Relaxed crystal structures

K2Si3O7 (Cmc21), relaxed in r2SCAN:
{"group": "Cmc2_1", "cell": {"a": 21.467, "b": 7.045, "c": 5.178}, "sites": [["K", "8b", 0.197, 0.1516, 0.438], ["Si", "4a", 0, 0.1294, -0.0363], ["Si", "8b", 0.127, 0.3666, 0.962], ["O", "4a", 0, 0.0401, 0.2521], ["O", "8b", 0.061, 0.2573, 0.9238], ["O", "8b", 0.1281, 0.4581, 0.2541], ["O", "8b", 0.1846, 0.2278, 0.9312]]}

Na2Si5O11 (Cmc21), relaxed in r2SCAN:
{"group": "Cmc2_1", "cell": {"a": 30.865, "b": 6.65, "c": 4.947}, "sites": [["Na", "8b", 0.2206, 0.352, 0.455], ["Si", "4a", 0, 0.1351, 0.0261], ["Si", "8b", 0.089, 0.3665, 0.016], ["Si", "8b", 0.1758, 0.1378, 0.9877], ["O", "4a", 0, 0.0633, 0.3375], ["O", "8b", 0.042, 0.2699, 0.9642], ["O", "8b", 0.0945, 0.4364, 0.327], ["O", "8b", 0.1256, 0.2028, 0.9457], ["O", "8b", 0.1828, 0.065, 0.3031], ["O", "8b", 0.2106, 0.3072, 0.9263]]}

Na2Si6O13 (P21/c), relaxed in r2SCAN:
{"group": "P2_1/c", "cell": {"a": 18.181, "b": 6.692, "c": 4.962, "beta": 99.39}, "sites": [["Na", "4e", 0.4492, 0.1032, 0.7359], ["Si", "4e", 0.077, 0.8842, 0.0952], ["Si", "4e", 0.2275, 0.1187, 0.1674], ["Si", "4e", 0.3739, 0.8863, 0.2224], ["O", "2a", 0, 0, 0], ["O", "4e", 0.082, 0.8107, 0.4072], ["O", "4e", 0.1442, 0.0362, 0.0719], ["O", "4e", 0.2401, 0.1885, 0.4834], ["O", "4e", 0.2866, 0.9461, 0.132], ["O", "4e", 0.387, 0.8135, 0.5439], ["O", "4e", 0.4321, 0.0581, 0.1953]]}

Na2Si6O13 (C2/c), relaxed in r2SCAN:
{"group": "C2/c", "cell": {"a": 35.558, "b": 6.729, "c": 5.018, "beta": 91.49}, "sites": [["Na", "8f", 0.4701, 0.3453, 0.5108], ["Si", "8f", 0.289, 0.1349, 0.0489], ["Si", "8f", 0.3649, 0.3685, 0.0456], ["Si", "8f", 0.4381, 0.1364, 0.0264], ["O", "4c", 0.25, 0.25, 0], ["O", "8f", 0.2919, 0.0532, 0.3509], ["O", "8f", 0.3224, 0.2911, -0.0002], ["O", "8f", 0.3721, 0.4458, 0.348], ["O", "8f", 0.3935, 0.1894, 0.9883], ["O", "8f", 0.4454, 0.0546, 0.3321], ["O", "8f", 0.465, 0.3193, 0.9779]]}

Na2Si3O7 (Aem2), relaxed in r2SCAN:
{"group": "Aem2", "cell": {"a": 6.542, "b": 20.672, "c": 4.973}, "sites": [["Na", "8d", 0.1611, 0.4498, 0.43], ["Si", "4c", 0.1393, 0.25, 0.9669], ["Si", "8d", 0.3565, 0.3863, 0.9522], ["O", "4c", 0.0615, 0.25, 0.2759], ["O", "8d", 0.2761, 0.3129, 0.9087], ["O", "8d", 0.4396, 0.3943, 0.2627], ["O", "8d", 0.186, 0.4392, 0.8992]]}

Li2Si6O13 (P21/c), relaxed in r2SCAN:
{"group": "P2_1/c", "cell": {"a": 17.958, "b": 6.193, "c": 4.893, "beta": 100.2}, "sites": [["Li", "4e", 0.454, 0.1105, 0.7824], ["Si", "4e", 0.0796, 0.8875, 0.1146], ["Si", "4e", 0.2347, 0.1154, 0.1842], ["Si", "4e", 0.3839, 0.8893, 0.2251], ["O", "2a", 0, 0, 0], ["O", "4e", 0.0854, 0.8318, 0.4399], ["O", "4e", 0.1484, 0.0441, 0.0762], ["O", "4e", 0.2494, 0.1701, 0.5122], ["O", "4e", 0.2936, 0.9308, 0.1317], ["O", "4e", 0.4006, 0.8345, 0.5609], ["O", "4e", 0.4388, 0.0773, 0.1638]]}

Li2Si6O13 (P-1), relaxed in r2SCAN:
{"group": "P-1", "cell": {"a": 17.775, "b": 6.252, "c": 4.915, "alpha": 89.83, "beta": 100.98, "gamma": 86.84}, "sites": [["Li", "2i", 0.4495, 0.0523, 0.7811], ["Li", "2i", 0.4383, 0.2998, 0.2832], ["Si", "2i", 0.0813, 0.8754, 0.1128], ["Si", "2i", 0.0808, 0.5987, 0.6137], ["Si", "2i", 0.2393, 0.0753, 0.1873], ["Si", "2i", 0.2372, 0.3491, 0.6853], ["Si", "2i", 0.3894, 0.8178, 0.2315], ["Si", "2i", 0.384, 0.546, 0.7267], ["O", "1a", 0, 0, 0], ["O", "1g", 0, 0.5, 0.5], ["O", "2i", 0.0881, 0.8119, 0.4355], ["O", "2i", 0.0873, 0.6597, 0.9357], ["O", "2i", 0.1509, 0.0221, 0.081], ["O", "2i", 0.1482, 0.4232, 0.5843], ["O", "2i", 0.2549, 0.1398, 0.5101], ["O", "2i", 0.2563, 0.28, 0.0097], ["O", "2i", 0.2971, 0.8745, 0.1498], ["O", "2i", 0.2907, 0.5419, 0.6412], ["O", "2i", 0.41, 0.7572, 0.5677], ["O", "2i", 0.4051, 0.5954, 0.063], ["O", "2i", 0.4389, 0.0083, 0.1659], ["O", "2i", 0.4263, 0.3332, 0.6505]]}

Li2Si4O9 (P-1), relaxed in r2SCAN:
{"group": "P-1", "cell": {"a": 12.838, "b": 6.052, "c": 4.889, "alpha": 89.94, "beta": 103.35, "gamma": 86.71}, "sites": [["Li", "2i", 0.4196, 0.8259, 0.7726], ["Li", "2i", 0.4326, 0.5609, 0.2706], ["Si", "2i", 0.1156, 0.8807, 0.1215], ["Si", "2i", 0.1167, 0.59, 0.6228], ["Si", "2i", 0.3334, 0.0615, 0.2042], ["Si", "2i", 0.3381, 0.3434, 0.7083], ["O", "1a", 0, 0, 0], ["O", "1g", 0, 0.5, 0.5], ["O", "2i", 0.13, 0.8098, 0.4474], ["O", "2i", 0.1291, 0.6574, 0.9478], ["O", "2i", 0.2045, 0.0513, 0.0957], ["O", "2i", 0.2101, 0.4051, 0.6043], ["O", "2i", 0.3596, 0.1109, 0.5454], ["O", "2i", 0.3657, 0.2842, 0.0496], ["O", "2i", 0.4005, 0.851, 0.1377], ["O", "2i", 0.4126, 0.5294, 0.6503]]}

Li2Si4O9 (P21/c), relaxed in r2SCAN:
{"group": "P2_1/c", "cell": {"a": 12.876, "b": 5.98, "c": 4.86, "beta": 102.4}, "sites": [["Li", "4e", 0.4384, 0.8942, 0.7753], ["Si", "4e", 0.1138, 0.892, 0.1277], ["Si", "4e", 0.3343, 0.1059, 0.2089], ["O", "2a", 0, 0, 0], ["O", "4e", 0.1241, 0.8372, 0.4579], ["O", "4e", 0.2087, 0.0572, 0.0942], ["O", "4e", 0.3556, 0.1588, 0.5498], ["O", "4e", 0.4157, 0.9202, 0.1554]]}

Li2Si4O9 (C2/c), relaxed in r2SCAN:
{"group": "C2/c", "cell": {"a": 24.618, "b": 6.106, "c": 4.897, "beta": 92.25}, "sites": [["Li", "8f", 0.4646, 0.1411, 0.5534], ["Si", "8f", 0.3087, 0.1445, 0.0627], ["Si", "8f", 0.4201, 0.3587, 0.039], ["O", "4c", 0.25, 0.25, 0], ["O", "8f", 0.3154, 0.0745, 0.3804], ["O", "8f", 0.355, 0.3202, -0.0041], ["O", "8f", 0.4331, 0.4159, 0.365], ["O", "8f", 0.4559, 0.1593, 0.9456]]}

Li2Si4O9 (Ccc2), relaxed in r2SCAN:
{"group": "Ccc2", "cell": {"a": 6.123, "b": 24.67, "c": 4.865}, "sites": [["Li", "8d", 0.1435, 0.0343, 0.508], ["Si", "8d", 0.1434, 0.1918, 0.0485], ["Si", "8d", 0.3575, 0.0804, 0.0042], ["O", "4c", 0.25, 0.25, 0.9869], ["O", "8d", 0.0779, 0.1858, 0.3687], ["O", "8d", 0.3144, 0.145, 0.9686], ["O", "8d", 0.4155, 0.0682, 0.33], ["O", "8d", 0.1616, 0.0432, 0.9069]]}

Na2Si6O13 (P21), relaxed in r2SCAN:
{"group": "P2_1", "cell": {"a": 18.003, "b": 6.699, "c": 4.96, "beta": 97.69}, "sites": [["Na", "2a", 0.4492, 0.775, 0.9935], ["Na", "2a", 0.4487, 0.4822, 0.492], ["Si", "2a", 0.0774, 0.9934, 0.3332], ["Si", "2a", 0.0776, 0.2641, 0.8295], ["Si", "2a", 0.2282, 0.4984, 0.8147], ["Si", "2a", 0.2282, 0.7605, 0.3099], ["Si", "2a", 0.3737, 0.9928, 0.489], ["Si", "2a", 0.3735, 0.2644, 0.9872], ["O", "2a", 0.0757, 0.1854, 0.1356], ["O", "2a", 0.0906, 0.0733, 0.6426], ["O", "2a", -0.0001, 0.8726, 0.2811], ["O", "2a", 0.1438, 0.8424, 0.2855], ["O", "2a", 0.1438, 0.4249, 0.8272], ["O", "2a", 0.2463, 0.6887, 0.0142], ["O", "2a", 0.2383, 0.5684, 0.5099], ["O", "2a", 0.2854, 0.3191, 0.9048], ["O", "2a", 0.2856, 0.9347, 0.4196], ["O", "2a", 0.3862, 0.1926, 0.3076], ["O", "2a", 0.3886, 0.0653, 0.8088], ["O", "2a", 0.4317, 0.8205, 0.4513], ["O", "2a", 0.4312, 0.438, 0.9534]]}

Na2Si6O13 (Aea2), relaxed in r2SCAN:
{"group": "Aea2", "cell": {"a": 6.689, "b": 35.908, "c": 4.961}, "sites": [["Na", "8b", 0.1027, 0.2246, 0.467], ["Si", "8b", 0.884, 0.0384, 0.049], ["Si", "8b", 0.1186, 0.1136, 0.0311], ["Si", "8b", 0.8865, 0.1868, 0.9991], ["O", "4a", 0, 0, 0.9932], ["O", "8b", 0.8115, 0.0407, 0.3586], ["O", "8b", 0.0349, 0.0721, 0.9848], ["O", "8b", 0.1882, 0.1198, 0.3399], ["O", "8b", 0.9469, 0.1433, 0.9601], ["O", "8b", 0.8135, 0.1933, 0.3129], ["O", "8b", 0.058, 0.2161, 0.9381]]}
